Relaxed structures: amorphous In85Sn9Ga6 oxide

A learned potential made each cell by melting and quenching, and DFT then relaxed it at 0 K.

A cell of the glass, with its volume free (Ga3In33O60Sn3), relaxed in r2SCAN+rVV10:
99
Lattice="11.0006 0 0 0 11.0006 0 0 0 11.0006" pbc="T T T"
In 9.064 2.802 0.131
In 6.352 1.193 0.229
O 2.705 6.716 0.186
O 2.788 9.366 0.211
Sn 1.211 5.345 0.328
O 10.999 3.647 0.617
O 4.775 4.962 0.611
O 8.365 0.792 0.668
In 3.684 3.1 0.771
O 7.536 6.219 0.835
O 1.983 1.697 0.919
O 0.052 9.641 0.971
O 5.621 10.496 1.17
Sn 6.59 4.476 1.274
O 10.938 6.515 1.412
In 3.967 7.94 1.464
In 1.763 10.723 1.493
In 7.465 9.388 1.704
O 8.453 3.862 1.884
O 5.491 2.778 1.968
O 2.185 4.317 1.974
Ga 10.789 8.251 2.131
In 9.089 5.892 2.213
In 0.778 2.699 2.372
O 5.809 8.305 2.56
O 9.022 8.139 2.763
O 3.225 9.944 2.774
O 0.258 0.726 2.904
O 6.279 5.085 3.249
O 3.604 6.911 3.308
In 5.235 10.368 3.398
O 7.382 10.453 3.492
O 0.903 8.132 3.593
In 2.869 5.044 3.737
Ga 5.772 3.245 3.776
O 10.014 5.406 3.99
In 5.597 6.941 4.137
O 5.129 1.302 4.212
O 1.553 2.778 4.385
In 2.536 9.088 4.526
O 7.314 2.864 4.708
In 8.312 9.106 4.718
O 4.267 3.851 4.765
In 0.249 0.933 4.937
O 4.607 8.991 5.092
In 8.814 4.231 5.213
In 0.262 6.897 5.22
O 7.409 7.309 5.2
In 3.421 1.852 5.348
O 2.187 0.116 5.462
O 1.981 5.529 5.525
O 10.092 2.571 5.729
O 10.014 8.524 5.704
In 6.675 1.313 5.914
O 5.129 6.393 6.214
In 0.822 3.8 6.288
O 7.505 10.449 6.253
O 1.91 8.419 6.395
O 10.475 5.455 6.533
O 10.776 0.108 6.816
O 4.808 1.178 6.848
In 3.769 4.92 6.845
O 7.707 4.873 6.847
O 2.704 3.115 6.968
In 4.144 8.192 7.032
Sn 7.062 6.745 7.103
In 1.734 10.431 7.526
O 7.666 2.044 7.692
In 9.929 9.008 7.658
In 9.687 1.64 7.819
O 6.231 8.478 7.883
Ga 7.039 10.186 8.037
O 0.056 3.33 8.223
O 3.265 6.571 8.253
O 8.745 7.272 8.294
O 4.873 3.954 8.441
In 4.036 2.011 8.534
In 10.059 5.422 8.533
O 3.343 9.389 8.536
In 7.019 3.841 8.625
O 8.792 10.421 8.636
O 2.211 1.012 8.787
O 6.391 5.963 8.943
O 0.457 9.341 8.994
O 6.061 0.011 9.321
O 8.832 4.288 9.631
In 1.932 7.975 9.594
O 0.544 6.296 9.655
In 1.128 2.422 9.849
In 4.386 5.847 9.826
O 10.303 1.391 9.918
In 7.251 7.418 10.135
O 2.445 4.04 10.239
In 4.516 9.997 10.224
O 4.368 1.553 10.544
O 5.175 7.907 10.634
In 9.692 10.479 10.573
O 6.868 3.135 10.673
O 8.362 8.896 10.961

A cell of the glass, with its volume free (Ga3In33O60Sn3), relaxed in r2SCAN+rVV10:
99
Lattice="10.9172 0 0 0 10.9172 0 0 0 10.9172" pbc="T T T"
In 6.819 1.254 0.141
Ga 10.155 6.823 0.166
O 2.291 8.729 0.195
O 3.383 6.18 0.254
O 2.843 3.566 0.465
In 4.134 9.766 0.518
In 10.281 1.907 0.84
Ga 4.437 4.532 0.766
Sn 7.279 8.958 0.788
O 10.465 8.483 0.918
O 9.083 5.548 1.113
O 0.826 6.059 1.122
O 3.103 0.596 1.19
O 5.577 2.724 1.228
O 5.986 10.582 1.285
O 8.265 1.847 1.537
Sn 2.385 7.332 1.649
O 0.262 0.149 1.798
O 7.069 7.31 2.007
O 8.468 9.66 2.346
In 1.011 4.42 2.394
O 5.134 5.102 2.401
O 4.044 8.361 2.398
In 3.97 1.785 2.52
O 10.608 2.824 2.686
Sn 10.466 9.396 2.715
In 6.732 3.567 2.797
In 8.774 6.397 2.994
O 1.423 8.602 3.024
O 2.399 3.063 3.246
O 2.454 5.955 3.209
In 8.137 0.526 3.313
In 5.526 7.083 3.399
In 0.926 1.348 3.593
O 5.114 2.757 3.946
O 7.779 4.895 3.942
O 10.625 5.247 3.921
O 9.999 7.817 3.92
In 3.119 9.393 4.121
O 2.819 0.525 4.216
O 10.124 10.825 4.189
O 7.92 2.303 4.417
In 3.652 4.389 4.391
O 6.533 0.012 4.529
In 1.013 6.724 4.731
In 9.601 3.597 4.771
O 5.103 5.772 5.033
O 7.291 7.521 4.993
O 4.788 8.479 5.036
O 0.207 2.185 5.406
In 6.019 1.813 5.525
O 2.217 8.23 5.603
In 9.168 8.024 5.84
O 2.382 5.482 5.852
In 6.423 9.422 5.92
O 3.434 3.141 6.176
In 6.945 5.688 6.205
In 10.256 0.393 6.285
In 2.732 1.153 6.449
In 3.86 6.996 6.392
O 8.755 4.54 6.484
O 4.744 0.512 6.574
O 10.911 7.16 6.594
O 8.72 9.887 6.589
O 1.255 10.627 6.737
O 6.278 3.459 6.847
Ga 2.137 4.123 7.157
O 8.288 7.137 7.562
In 1.301 8.644 7.56
O 9.509 1.644 7.741
O 0.39 4.24 7.696
O 5.379 6.079 7.715
In 8.006 3.019 7.978
In 9.872 5.746 7.962
O 6.379 9.446 7.975
O 2.118 2.221 8.21
O 3.148 7.878 8.164
In 4.887 3.994 8.375
In 5.374 0.298 8.551
O 3.018 4.927 8.633
In 8.41 9.094 8.703
In 0.143 2.446 8.771
O 10.636 9.256 8.82
O 7.111 1.468 9.039
O 8.49 4.569 9.229
O 4.686 2.247 9.399
O 0.156 6.432 9.539
In 4.478 7.013 9.502
O 3.673 10.654 9.564
O 0.661 0.965 10.248
In 2.854 1.643 10.214
In 1.618 5.02 10.206
O 5.59 5.053 10.261
O 8.351 7.577 10.397
O 8.083 10.288 10.43
O 0.085 3.521 10.605
In 7.501 5.681 10.647
In 0.602 9.855 10.621
O 5.557 8.331 10.683
